Relaxed structures from a DFT study of these cases:
- a 2-atom Pd cluster on bare β-Mo2N(001)
- a single Pd adatom on bare β-Mo2N(001)
- a 3-atom Pd cluster on bare β-Mo2N(001)
- a 4-atom Pd cluster on bare β-Mo2N(001)
- a 5-atom Pd cluster on bare β-Mo2N(001)
- a 6-atom Pd cluster on bare β-Mo2N(001)

They can include metastable forms and reference structures, such as a clean host or a free molecule. Learned potentials proposed many of the starting structures, and made any amorphous part.

A slab (Mo64N32Pd), relaxed in PBEsol with the first 48 atoms held:
97
Lattice="12.0144 0 0 0 12.0144 0 0 0 24.9" pbc="T T F"
Mo 3.004 0 2
Mo 9.011 0 2
Mo 0 3.004 2
Mo 6.007 3.004 2
Mo 3.004 6.007 2
Mo 9.011 6.007 2
Mo 0 9.011 2
Mo 6.007 9.011 2
N 4.505 1.502 2.11
N 10.513 1.502 2.11
N 1.502 4.505 2.11
N 7.509 4.505 2.11
N 4.505 7.509 2.11
N 10.513 7.509 2.11
N 1.502 10.513 2.11
N 7.509 10.513 2.11
Mo 0 0 2.221
Mo 6.007 0 2.221
Mo 3.004 3.004 2.221
Mo 9.011 3.004 2.221
Mo 0 6.007 2.221
Mo 6.007 6.007 2.221
Mo 3.004 9.011 2.221
Mo 9.011 9.011 2.221
Mo 1.502 1.502 3.975
Mo 7.509 1.502 3.975
Mo 4.505 4.505 3.975
Mo 10.513 4.505 3.975
Mo 1.502 7.509 3.975
Mo 7.509 7.509 3.975
Mo 4.505 10.513 3.975
Mo 10.513 10.513 3.975
N 3.004 0 4.085
N 9.011 0 4.085
N 0 3.004 4.085
N 6.007 3.004 4.085
N 3.004 6.007 4.085
N 9.011 6.007 4.085
N 0 9.011 4.085
N 6.007 9.011 4.085
Mo 4.505 1.502 4.196
Mo 10.513 1.502 4.196
Mo 1.502 4.505 4.196
Mo 7.509 4.505 4.196
Mo 4.505 7.509 4.196
Mo 10.513 7.509 4.196
Mo 1.502 10.513 4.196
Mo 7.509 10.513 4.196
N 1.505 1.498 6.069
N 7.507 1.501 6.06
N 4.507 4.507 6.06
N 10.509 4.509 6.069
N 1.503 7.511 6.06
N 7.503 7.515 6.062
N 4.511 10.507 6.062
N 10.511 10.511 6.06
Mo 0.003 0.002 6.158
Mo 0 3.004 6.247
Mo 3.002 3.001 6.158
Mo 9.012 3.007 6.158
Mo 6.004 6.009 6.162
Mo 12.011 6.006 6.158
Mo 3.005 9.008 6.162
Mo 9.009 9.014 6.162
Mo 6.01 12.013 6.162
Mo 6.007 3.004 6.275
Mo 3.021 6.025 6.262
Mo 9.004 6.014 6.263
Mo 0 9.011 6.275
Mo 6.007 9.011 6.274
Mo 3.01 12.008 6.263
Mo 8.993 11.997 6.262
Mo 4.499 1.498 7.942
Mo 7.515 4.51 7.941
Mo 4.502 7.506 7.945
Mo 10.508 7.503 7.941
Mo 1.506 10.519 7.941
Mo 7.512 10.516 7.945
Mo 7.513 1.489 8.033
Mo 10.542 1.532 7.976
Mo 1.472 4.476 7.976
Mo 4.501 4.518 8.033
Mo 1.514 7.505 8.033
Mo 7.515 7.503 8.035
Mo 4.5 10.519 8.035
Mo 10.5 10.517 8.033
Mo 1.471 1.533 8.062
Mo 10.543 4.475 8.062
N 3.033 3.001 8.291
N 8.981 3.007 8.291
N 6.005 6.012 8.322
N 12.011 6.037 8.291
N 3.008 9.009 8.322
N 9.006 9.013 8.321
N 0.003 11.985 8.291
N 6.009 12.01 8.322
Pd 0 3.003 9.774

A slab (Mo64N32Pd, net moment 0.1 μB), relaxed in r2SCAN+rVV10 with the first 48 atoms held:
97
Lattice="12.0144 0 0 0 12.0144 0 0 0 24.9" pbc="T T F"
Mo 3.004 0 2
Mo 9.011 0 2
Mo 0 3.004 2
Mo 6.007 3.004 2
Mo 3.004 6.007 2
Mo 9.011 6.007 2
Mo 0 9.011 2
Mo 6.007 9.011 2
N 4.505 1.502 2.11
N 10.513 1.502 2.11
N 1.502 4.505 2.11
N 7.509 4.505 2.11
N 4.505 7.509 2.11
N 10.513 7.509 2.11
N 1.502 10.513 2.11
N 7.509 10.513 2.11
Mo 0 0 2.221
Mo 6.007 0 2.221
Mo 3.004 3.004 2.221
Mo 9.011 3.004 2.221
Mo 0 6.007 2.221
Mo 6.007 6.007 2.221
Mo 3.004 9.011 2.221
Mo 9.011 9.011 2.221
Mo 1.502 1.502 3.975
Mo 7.509 1.502 3.975
Mo 4.505 4.505 3.975
Mo 10.513 4.505 3.975
Mo 1.502 7.509 3.975
Mo 7.509 7.509 3.975
Mo 4.505 10.513 3.975
Mo 10.513 10.513 3.975
N 3.004 0 4.085
N 9.011 0 4.085
N 0 3.004 4.085
N 6.007 3.004 4.085
N 3.004 6.007 4.085
N 9.011 6.007 4.085
N 0 9.011 4.085
N 6.007 9.011 4.085
Mo 4.505 1.502 4.196
Mo 10.513 1.502 4.196
Mo 1.502 4.505 4.196
Mo 7.509 4.505 4.196
Mo 4.505 7.509 4.196
Mo 10.513 7.509 4.196
Mo 1.502 10.513 4.196
Mo 7.509 10.513 4.196
N 1.503 1.497 6.084
N 7.505 1.499 6.074
N 4.505 4.504 6.074
N 10.508 4.506 6.083
N 1.5 7.508 6.074
N 7.501 7.513 6.076
N 4.509 10.505 6.077
N 10.51 10.509 6.074
Mo 0.003 0.002 6.176
Mo 6.01 -0.001 6.181
Mo 3 3.001 6.175
Mo 9.013 3.006 6.176
Mo 6.003 6.008 6.181
Mo 12.011 6.004 6.175
Mo 3.005 9.007 6.181
Mo 9.01 9.014 6.181
Mo 0 3.003 6.279
Mo 6.005 3.002 6.308
Mo 3.021 6.024 6.293
Mo 9.002 6.013 6.292
Mo 6.005 9.008 6.305
Mo 12.013 9.009 6.308
Mo 3.009 12.006 6.293
Mo 8.99 11.994 6.293
Mo 4.495 1.496 7.961
Mo 10.536 1.525 7.998
Mo 1.476 4.48 8
Mo 7.517 4.508 7.961
Mo 4.501 7.505 7.965
Mo 10.507 7.499 7.961
Mo 1.505 10.52 7.961
Mo 7.511 10.514 7.965
Mo 1.466 1.535 8.09
Mo 7.512 1.483 8.062
Mo 4.502 4.522 8.063
Mo 10.546 4.47 8.09
Mo 1.518 7.506 8.063
Mo 7.516 7.5 8.065
Mo 4.497 10.519 8.065
Mo 10.494 10.515 8.062
N 3.034 3.001 8.328
N 8.979 3.004 8.329
N 12.012 6.038 8.328
N 0 11.983 8.329
N 6.006 6.012 8.367
N 3.008 9.009 8.367
N 9.004 9.011 8.367
N 6.007 12.008 8.367
Pd 0 3.003 9.826

A slab (Mo64N32Pd), relaxed in RPBE with the first 48 atoms held:
97
Lattice="12.0144 0 0 0 12.0144 0 0 0 24.9" pbc="T T F"
Mo 3.004 0 2
Mo 9.011 0 2
Mo 0 3.004 2
Mo 6.007 3.004 2
Mo 3.004 6.007 2
Mo 9.011 6.007 2
Mo 0 9.011 2
Mo 6.007 9.011 2
N 4.505 1.502 2.11
N 10.513 1.502 2.11
N 1.502 4.505 2.11
N 7.509 4.505 2.11
N 4.505 7.509 2.11
N 10.513 7.509 2.11
N 1.502 10.513 2.11
N 7.509 10.513 2.11
Mo 0 0 2.221
Mo 6.007 0 2.221
Mo 3.004 3.004 2.221
Mo 9.011 3.004 2.221
Mo 0 6.007 2.221
Mo 6.007 6.007 2.221
Mo 3.004 9.011 2.221
Mo 9.011 9.011 2.221
Mo 1.502 1.502 3.975
Mo 7.509 1.502 3.975
Mo 4.505 4.505 3.975
Mo 10.513 4.505 3.975
Mo 1.502 7.509 3.975
Mo 7.509 7.509 3.975
Mo 4.505 10.513 3.975
Mo 10.513 10.513 3.975
N 3.004 0 4.085
N 9.011 0 4.085
N 0 3.004 4.085
N 6.007 3.004 4.085
N 3.004 6.007 4.085
N 9.011 6.007 4.085
N 0 9.011 4.085
N 6.007 9.011 4.085
Mo 4.505 1.502 4.196
Mo 10.513 1.502 4.196
Mo 1.502 4.505 4.196
Mo 7.509 4.505 4.196
Mo 4.505 7.509 4.196
Mo 10.513 7.509 4.196
Mo 1.502 10.513 4.196
Mo 7.509 10.513 4.196
N 1.504 1.5 6.138
N 7.508 1.502 6.128
N 4.506 4.505 6.128
N 10.511 4.507 6.138
N 1.502 7.51 6.128
N 7.504 7.514 6.131
N 4.51 10.508 6.131
N 10.513 10.512 6.128
Mo 0.002 0.006 6.256
Mo 6.01 -0.001 6.253
Mo 0 3.004 6.333
Mo 2.998 3.001 6.256
Mo 9.016 3.006 6.256
Mo 3.022 6.025 6.346
Mo 6.004 6.008 6.253
Mo 9.005 6.013 6.349
Mo 12.012 6.002 6.256
Mo 3.004 9.008 6.253
Mo 9.01 9.014 6.253
Mo 3.01 12.009 6.35
Mo 8.993 11.996 6.346
Mo 6.007 3.004 6.362
Mo 0 9.011 6.362
Mo 6.007 9.011 6.359
Mo 4.5 1.498 8.061
Mo 7.509 1.486 8.14
Mo 10.546 1.535 8.105
Mo 1.469 4.472 8.104
Mo 4.505 4.522 8.14
Mo 7.514 4.51 8.061
Mo 1.518 7.509 8.14
Mo 4.501 7.505 8.062
Mo 7.515 7.503 8.142
Mo 10.508 7.504 8.061
Mo 1.506 10.518 8.061
Mo 4.5 10.518 8.142
Mo 7.513 10.517 8.062
Mo 10.497 10.513 8.14
Mo 1.463 1.541 8.175
Mo 10.551 4.467 8.175
N 3.039 3.002 8.444
N 8.976 3.006 8.444
N 12.012 6.043 8.443
N 0.002 11.979 8.444
N 6.006 6.014 8.48
N 3.011 9.01 8.48
N 9.004 9.012 8.48
N 6.009 12.008 8.48
Pd 0 3.004 10.01

A slab (Mo64N32Pd2), relaxed in PBEsol with the first 48 atoms held:
98
Lattice="12.0144 0 0 0 12.0144 0 0 0 24.9" pbc="T T F"
Mo 3.004 0 2
Mo 9.011 0 2
Mo 0 3.004 2
Mo 6.007 3.004 2
Mo 3.004 6.007 2
Mo 9.011 6.007 2
Mo 0 9.011 2
Mo 6.007 9.011 2
N 4.505 1.502 2.11
N 10.513 1.502 2.11
N 1.502 4.505 2.11
N 7.509 4.505 2.11
N 4.505 7.509 2.11
N 10.513 7.509 2.11
N 1.502 10.513 2.11
N 7.509 10.513 2.11
Mo 0 0 2.221
Mo 6.007 0 2.221
Mo 3.004 3.004 2.221
Mo 9.011 3.004 2.221
Mo 0 6.007 2.221
Mo 6.007 6.007 2.221
Mo 3.004 9.011 2.221
Mo 9.011 9.011 2.221
Mo 1.502 1.502 3.975
Mo 7.509 1.502 3.975
Mo 4.505 4.505 3.975
Mo 10.513 4.505 3.975
Mo 1.502 7.509 3.975
Mo 7.509 7.509 3.975
Mo 4.505 10.513 3.975
Mo 10.513 10.513 3.975
N 3.004 0 4.085
N 9.011 0 4.085
N 0 3.004 4.085
N 6.007 3.004 4.085
N 3.004 6.007 4.085
N 9.011 6.007 4.085
N 0 9.011 4.085
N 6.007 9.011 4.085
Mo 4.505 1.502 4.196
Mo 10.513 1.502 4.196
Mo 1.502 4.505 4.196
Mo 7.509 4.505 4.196
Mo 4.505 7.509 4.196
Mo 10.513 7.509 4.196
Mo 1.502 10.513 4.196
Mo 7.509 10.513 4.196
Mo 9.007 2.998 6.042
N 1.508 1.494 6.06
N 7.506 1.499 6.051
N 4.503 4.505 6.057
N 10.514 4.497 6.071
N 1.501 7.508 6.063
N 7.505 7.51 6.066
N 4.503 10.52 6.062
N 10.515 10.511 6.059
Mo 6.011 0.013 6.173
Mo 3.008 3 6.161
Mo 5.998 6.022 6.154
Mo 9.016 6.009 6.25
Mo 12.007 5.998 6.173
Mo 3.004 9.015 6.155
Mo 9.008 9.009 6.156
Mo 0.007 12.007 6.166
Mo 3.004 0 6.274
Mo 9.012 0 6.271
Mo 0.007 2.995 6.263
Mo 5.984 2.98 6.259
Mo 3.007 6.01 6.275
Mo 0.022 9.031 6.263
Mo 5.998 9.015 6.265
Mo 10.51 1.507 7.944
Mo 1.498 4.495 7.944
Mo 4.508 7.512 7.949
Mo 7.504 10.501 7.946
Mo 1.493 1.505 8.034
Mo 4.501 1.504 7.95
Mo 7.473 1.476 8.044
Mo 4.526 4.493 8.03
Mo 7.534 4.52 7.99
Mo 1.504 7.52 8.035
Mo 10.477 7.492 7.983
Mo 1.501 10.503 7.951
Mo 4.508 10.502 8.035
Mo 10.524 10.521 8.031
N 9.03 2.948 8.115
Mo 10.541 4.589 8.078
Mo 7.537 7.479 8.058
N 3.006 3.003 8.315
N 0.051 6.029 8.323
N 5.976 6.019 8.29
N 3.003 9.015 8.32
N 9.009 9.044 8.289
N 0.018 12.002 8.322
N 5.988 12 8.332
Pd 9.006 5.988 9.76
Pd 8.91 3.303 10.109

A slab (Mo64N32Pd2), relaxed in PBEsol with the first 48 atoms held:
98
Lattice="12.0144 0 0 0 12.0144 0 0 0 24.9" pbc="T T F"
Mo 3.004 0 2
Mo 9.011 0 2
Mo 0 3.004 2
Mo 6.007 3.004 2
Mo 3.004 6.007 2
Mo 9.011 6.007 2
Mo 0 9.011 2
Mo 6.007 9.011 2
N 4.505 1.502 2.11
N 10.513 1.502 2.11
N 1.502 4.505 2.11
N 7.509 4.505 2.11
N 4.505 7.509 2.11
N 10.513 7.509 2.11
N 1.502 10.513 2.11
N 7.509 10.513 2.11
Mo 0 0 2.221
Mo 6.007 0 2.221
Mo 3.004 3.004 2.221
Mo 9.011 3.004 2.221
Mo 0 6.007 2.221
Mo 6.007 6.007 2.221
Mo 3.004 9.011 2.221
Mo 9.011 9.011 2.221
Mo 1.502 1.502 3.975
Mo 7.509 1.502 3.975
Mo 4.505 4.505 3.975
Mo 10.513 4.505 3.975
Mo 1.502 7.509 3.975
Mo 7.509 7.509 3.975
Mo 4.505 10.513 3.975
Mo 10.513 10.513 3.975
N 3.004 0 4.085
N 9.011 0 4.085
N 0 3.004 4.085
N 6.007 3.004 4.085
N 3.004 6.007 4.085
N 9.011 6.007 4.085
N 0 9.011 4.085
N 6.007 9.011 4.085
Mo 4.505 1.502 4.196
Mo 10.513 1.502 4.196
Mo 1.502 4.505 4.196
Mo 7.509 4.505 4.196
Mo 4.505 7.509 4.196
Mo 10.513 7.509 4.196
Mo 1.502 10.513 4.196
Mo 7.509 10.513 4.196
N 1.502 1.501 6.056
N 7.508 1.501 6.06
N 4.514 4.496 6.068
N 10.509 4.502 6.056
Mo 0.004 6.008 6.147
N 1.501 7.509 6.064
N 7.509 7.509 6.056
Mo 3.003 9.008 6.145
N 4.509 10.515 6.055
N 10.504 10.522 6.067
Mo 12.009 0.001 6.158
Mo 3.008 3.002 6.159
Mo 9.011 3.006 6.16
Mo 3.011 5.999 6.235
Mo 6.009 6.001 6.159
Mo 9.01 9.017 6.158
Mo 12.006 9.019 6.234
Mo 6.005 12.013 6.161
Mo 3.025 0.022 6.265
Mo 9.005 0.006 6.266
Mo 6.013 2.999 6.265
Mo 11.996 2.986 6.264
Mo 8.991 5.987 6.265
Mo 6.028 9.031 6.264
Mo 4.504 1.503 7.944
Mo 10.512 1.5 7.944
Mo 7.509 4.505 7.943
Mo 7.512 10.511 7.945
Mo 1.502 1.504 8.028
Mo 7.511 1.503 8.031
Mo 10.507 4.499 8.027
Mo 1.545 4.553 7.977
Mo 4.456 7.468 7.976
Mo 7.508 7.51 8.028
Mo 10.557 7.552 7.977
Mo 1.461 10.465 7.977
Mo 4.516 10.526 8.027
Mo 4.463 4.554 8.061
Mo 1.502 7.508 8.075
Mo 10.558 10.471 8.06
N 6.012 0.004 8.327
N 12.008 0.03 8.295
N 3.012 2.976 8.295
N 9.01 3.002 8.326
N 6.037 6.001 8.297
N 11.992 5.985 8.256
N 3.028 9.034 8.254
N 8.983 9.018 8.295
Pd 2.976 6.035 9.79
Pd 0.029 8.987 9.787

A slab (Mo64N32Pd2), relaxed in PBEsol with the first 48 atoms held:
98
Lattice="12.0144 0 0 0 12.0144 0 0 0 24.9" pbc="T T F"
Mo 3.004 0 2
Mo 9.011 0 2
Mo 0 3.004 2
Mo 6.007 3.004 2
Mo 3.004 6.007 2
Mo 9.011 6.007 2
Mo 0 9.011 2
Mo 6.007 9.011 2
N 4.505 1.502 2.11
N 10.513 1.502 2.11
N 1.502 4.505 2.11
N 7.509 4.505 2.11
N 4.505 7.509 2.11
N 10.513 7.509 2.11
N 1.502 10.513 2.11
N 7.509 10.513 2.11
Mo 0 0 2.221
Mo 6.007 0 2.221
Mo 3.004 3.004 2.221
Mo 9.011 3.004 2.221
Mo 0 6.007 2.221
Mo 6.007 6.007 2.221
Mo 3.004 9.011 2.221
Mo 9.011 9.011 2.221
Mo 1.502 1.502 3.975
Mo 7.509 1.502 3.975
Mo 4.505 4.505 3.975
Mo 10.513 4.505 3.975
Mo 1.502 7.509 3.975
Mo 7.509 7.509 3.975
Mo 4.505 10.513 3.975
Mo 10.513 10.513 3.975
N 3.004 0 4.085
N 9.011 0 4.085
N 0 3.004 4.085
N 6.007 3.004 4.085
N 3.004 6.007 4.085
N 9.011 6.007 4.085
N 0 9.011 4.085
N 6.007 9.011 4.085
Mo 4.505 1.502 4.196
Mo 10.513 1.502 4.196
Mo 1.502 4.505 4.196
Mo 7.509 4.505 4.196
Mo 4.505 7.509 4.196
Mo 10.513 7.509 4.196
Mo 1.502 10.513 4.196
Mo 7.509 10.513 4.196
N 4.509 4.494 6.044
N 10.521 10.516 6.048
Mo 6.001 0.002 6.145
N 1.5 1.507 6.053
N 7.513 1.498 6.06
Mo 3.026 2.965 6.118
Mo 9.003 2.992 6.14
N 10.534 4.517 6.1
Mo 6.009 6.016 6.15
N 1.502 7.504 6.097
N 7.509 7.518 6.06
Mo 2.993 9.014 6.144
Mo 8.968 9.062 6.115
N 4.495 10.524 6.054
Mo -0.001 0.008 6.155
Mo 5.988 2.978 6.249
Mo 0.01 6.025 6.25
Mo 3.04 6.01 6.244
Mo 9.036 6.01 6.239
Mo 3.002 0.002 6.269
Mo 12.003 3.015 6.278
Mo 0.045 9.021 6.284
Mo 5.997 9.02 6.251
Mo 9.005 12.009 6.261
Mo 4.514 1.502 7.939
Mo 10.52 1.5 7.922
Mo 7.537 4.532 7.941
Mo 4.556 7.52 7.918
Mo 10.381 7.544 7.921
Mo 1.484 10.524 7.936
Mo 7.489 10.511 7.929
Mo 1.48 1.508 8.024
Mo 7.454 1.464 8.031
Mo 4.546 4.484 8.01
Mo 7.531 7.463 8.041
Mo 4.53 10.524 8.024
Mo 10.519 10.493 8.014
Mo 10.286 4.343 8.089
Mo 1.687 4.571 8.064
Mo 1.735 7.518 8.133
N 3.034 2.947 8.286
N 8.908 2.866 8.337
N 5.987 6 8.293
N 3.053 9.095 8.314
N 8.961 9.076 8.276
N 5.988 11.999 8.331
N 12 12.012 8.32
N 1.742 5.994 9.336
Pd 11.753 6.021 9.458
Pd 9.112 6.045 9.769

A slab (Mo64N32Pd2), relaxed in PBEsol with the first 48 atoms held:
98
Lattice="12.0144 0 0 0 12.0144 0 0 0 24.9" pbc="T T F"
Mo 3.004 0 2
Mo 9.011 0 2
Mo 0 3.004 2
Mo 6.007 3.004 2
Mo 3.004 6.007 2
Mo 9.011 6.007 2
Mo 0 9.011 2
Mo 6.007 9.011 2
N 4.505 1.502 2.11
N 10.513 1.502 2.11
N 1.502 4.505 2.11
N 7.509 4.505 2.11
N 4.505 7.509 2.11
N 10.513 7.509 2.11
N 1.502 10.513 2.11
N 7.509 10.513 2.11
Mo 0 0 2.221
Mo 6.007 0 2.221
Mo 3.004 3.004 2.221
Mo 9.011 3.004 2.221
Mo 0 6.007 2.221
Mo 6.007 6.007 2.221
Mo 3.004 9.011 2.221
Mo 9.011 9.011 2.221
Mo 1.502 1.502 3.975
Mo 7.509 1.502 3.975
Mo 4.505 4.505 3.975
Mo 10.513 4.505 3.975
Mo 1.502 7.509 3.975
Mo 7.509 7.509 3.975
Mo 4.505 10.513 3.975
Mo 10.513 10.513 3.975
N 3.004 0 4.085
N 9.011 0 4.085
N 0 3.004 4.085
N 6.007 3.004 4.085
N 3.004 6.007 4.085
N 9.011 6.007 4.085
N 0 9.011 4.085
N 6.007 9.011 4.085
Mo 4.505 1.502 4.196
Mo 10.513 1.502 4.196
Mo 1.502 4.505 4.196
Mo 7.509 4.505 4.196
Mo 4.505 7.509 4.196
Mo 10.513 7.509 4.196
Mo 1.502 10.513 4.196
Mo 7.509 10.513 4.196
N 7.502 7.501 6.045
Mo 0.01 0.005 6.146
N 1.506 1.505 6.062
N 7.5 1.501 6.071
N 4.499 4.51 6.062
N 10.51 4.501 6.061
N 1.501 7.501 6.06
Mo 9.004 9.003 6.136
N 4.501 10.508 6.061
N 10.509 10.506 6.077
Mo 6.004 0.008 6.167
Mo 9.014 0.002 6.245
Mo 3.003 3.017 6.154
Mo 9.006 3.002 6.161
Mo 0.007 5.995 6.155
Mo 6 6.005 6.155
Mo 3.004 9.012 6.164
Mo 0.012 3.022 6.264
Mo 5.995 2.996 6.267
Mo 2.985 5.997 6.274
Mo 8.994 5.997 6.269
Mo 5.976 8.978 6.253
Mo 12.008 8.997 6.267
Mo 3.006 12.009 6.274
Mo 4.502 1.499 7.939
Mo 1.491 4.495 7.945
Mo 7.496 4.485 7.939
Mo 4.491 7.505 7.936
Mo 1.506 10.492 7.936
Mo 1.522 1.525 8.031
Mo 10.46 1.476 7.965
Mo 4.503 4.49 8.034
Mo 10.512 4.544 8.032
Mo 1.481 7.518 8.035
Mo 7.458 7.477 8.023
Mo 10.496 7.512 7.964
Mo 4.545 10.494 8.031
Mo 7.521 10.529 7.98
Mo 7.561 1.461 8.067
Mo 10.615 10.68 8.074
N 8.924 8.955 8.245
N 5.976 0.024 8.307
N 0.083 0.058 8.308
N 3.006 3.013 8.329
N 9.015 3.042 8.297
N 0.015 6.005 8.314
N 5.979 5.987 8.321
N 3.008 9.011 8.317
Pd 9.014 11.862 9.788
Pd 10.069 9.198 10.05

A slab (Mo64N32Pd2, net moment 0.3 μB), relaxed in r2SCAN+rVV10 with the first 48 atoms held:
98
Lattice="12.0144 0 0 0 12.0144 0 0 0 24.9" pbc="T T F"
Mo 3.004 0 2
Mo 9.011 0 2
Mo 0 3.004 2
Mo 6.007 3.004 2
Mo 3.004 6.007 2
Mo 9.011 6.007 2
Mo 0 9.011 2
Mo 6.007 9.011 2
N 4.505 1.502 2.11
N 10.513 1.502 2.11
N 1.502 4.505 2.11
N 7.509 4.505 2.11
N 4.505 7.509 2.11
N 10.513 7.509 2.11
N 1.502 10.513 2.11
N 7.509 10.513 2.11
Mo 0 0 2.221
Mo 6.007 0 2.221
Mo 3.004 3.004 2.221
Mo 9.011 3.004 2.221
Mo 0 6.007 2.221
Mo 6.007 6.007 2.221
Mo 3.004 9.011 2.221
Mo 9.011 9.011 2.221
Mo 1.502 1.502 3.975
Mo 7.509 1.502 3.975
Mo 4.505 4.505 3.975
Mo 10.513 4.505 3.975
Mo 1.502 7.509 3.975
Mo 7.509 7.509 3.975
Mo 4.505 10.513 3.975
Mo 10.513 10.513 3.975
N 3.004 0 4.085
N 9.011 0 4.085
N 0 3.004 4.085
N 6.007 3.004 4.085
N 3.004 6.007 4.085
N 9.011 6.007 4.085
N 0 9.011 4.085
N 6.007 9.011 4.085
Mo 4.505 1.502 4.196
Mo 10.513 1.502 4.196
Mo 1.502 4.505 4.196
Mo 7.509 4.505 4.196
Mo 4.505 7.509 4.196
Mo 10.513 7.509 4.196
Mo 1.502 10.513 4.196
Mo 7.509 10.513 4.196
N 1.496 1.496 6.081
N 7.496 1.506 6.083
N 4.507 4.507 6.078
N 10.509 4.5 6.071
N 1.507 7.497 6.083
N 7.5 7.501 6.06
Mo 9.001 9.001 6.111
N 4.5 10.509 6.07
N 10.502 10.502 6.081
Mo 6.002 0.006 6.177
Mo 3.006 3.004 6.177
Mo 9.006 3.004 6.178
Mo 0.008 6.002 6.179
Mo 6.017 6.017 6.185
Mo 3.005 9.007 6.177
Mo 12.002 12.001 6.188
Mo 3.025 0.022 6.299
Mo 9.001 0.004 6.263
Mo 0.021 3.026 6.299
Mo 5.994 3.002 6.297
Mo 3.001 5.994 6.297
Mo 8.986 5.981 6.294
Mo 0.005 9.004 6.263
Mo 5.981 8.987 6.295
Mo 10.463 1.448 7.993
Mo 4.506 1.495 7.966
Mo 1.494 4.504 7.966
Mo 7.507 4.494 7.963
Mo 4.493 7.507 7.963
Mo 10.542 7.557 7.994
Mo 1.453 10.464 7.994
Mo 7.561 10.542 7.992
Mo 1.527 1.528 8.064
Mo 7.574 1.454 8.089
Mo 4.502 4.502 8.063
Mo 10.504 4.535 8.059
Mo 7.481 7.484 8.054
Mo 1.447 7.573 8.089
Mo 4.529 10.508 8.058
Mo 10.585 10.591 8.104
N 9.005 9.003 8.203
N 5.986 0.017 8.334
N 0.066 0.064 8.342
N 9.016 3.038 8.337
N 0.017 5.983 8.338
N 3.037 9.014 8.336
N 3.015 3.014 8.378
N 5.997 5.997 8.374
Pd 11.936 9.031 9.846
Pd 9.029 11.947 9.853

A slab (Mo64N32Pd2), relaxed in RPBE with the first 48 atoms held:
98
Lattice="12.0144 0 0 0 12.0144 0 0 0 24.9" pbc="T T F"
Mo 3.004 0 2
Mo 9.011 0 2
Mo 0 3.004 2
Mo 6.007 3.004 2
Mo 3.004 6.007 2
Mo 9.011 6.007 2
Mo 0 9.011 2
Mo 6.007 9.011 2
N 4.505 1.502 2.11
N 10.513 1.502 2.11
N 1.502 4.505 2.11
N 7.509 4.505 2.11
N 4.505 7.509 2.11
N 10.513 7.509 2.11
N 1.502 10.513 2.11
N 7.509 10.513 2.11
Mo 0 0 2.221
Mo 6.007 0 2.221
Mo 3.004 3.004 2.221
Mo 9.011 3.004 2.221
Mo 0 6.007 2.221
Mo 6.007 6.007 2.221
Mo 3.004 9.011 2.221
Mo 9.011 9.011 2.221
Mo 1.502 1.502 3.975
Mo 7.509 1.502 3.975
Mo 4.505 4.505 3.975
Mo 10.513 4.505 3.975
Mo 1.502 7.509 3.975
Mo 7.509 7.509 3.975
Mo 4.505 10.513 3.975
Mo 10.513 10.513 3.975
N 3.004 0 4.085
N 9.011 0 4.085
N 0 3.004 4.085
N 6.007 3.004 4.085
N 3.004 6.007 4.085
N 9.011 6.007 4.085
N 0 9.011 4.085
N 6.007 9.011 4.085
Mo 4.505 1.502 4.196
Mo 10.513 1.502 4.196
Mo 1.502 4.505 4.196
Mo 7.509 4.505 4.196
Mo 4.505 7.509 4.196
Mo 10.513 7.509 4.196
Mo 1.502 10.513 4.196
Mo 7.509 10.513 4.196
N 1.502 1.502 6.123
N 7.501 1.509 6.135
N 4.506 4.506 6.128
N 10.512 4.505 6.123
N 1.509 7.502 6.135
N 7.508 7.509 6.12
N 4.504 10.512 6.122
N 10.512 10.512 6.131
Mo 3 3 6.247
Mo 6.011 6.011 6.248
Mo 9.016 9.015 6.244
Mo 12.008 12.007 6.246
Mo 3.023 0.019 6.349
Mo 6.008 0.003 6.252
Mo 9.003 0.009 6.319
Mo 0.019 3.024 6.349
Mo 9.008 3.002 6.253
Mo 0.003 6.01 6.253
Mo 3.008 6 6.35
Mo 8.992 5.988 6.349
Mo 0.009 9.004 6.32
Mo 3.002 9.007 6.253
Mo 5.987 8.992 6.349
Mo 6 3.008 6.35
Mo 1.519 1.519 8.132
Mo 4.505 1.499 8.061
Mo 10.467 1.452 8.1
Mo 1.498 4.506 8.06
Mo 4.503 4.504 8.137
Mo 7.511 4.505 8.059
Mo 10.508 4.51 8.134
Mo 4.505 7.51 8.06
Mo 7.489 7.492 8.131
Mo 10.558 7.556 8.104
Mo 1.452 10.466 8.101
Mo 4.507 10.51 8.133
Mo 7.558 10.559 8.102
Mo 7.563 1.45 8.17
Mo 1.45 7.561 8.172
Mo 10.515 10.521 8.19
N 0.032 0.031 8.403
N 5.973 0.01 8.445
N 9.004 3.037 8.448
N 0.008 5.973 8.447
N 3.037 9.002 8.448
N 8.982 8.984 8.394
N 3.008 3.01 8.483
N 6 5.999 8.482
Pd 11.984 9.035 10.018
Pd 9.048 11.985 10.019
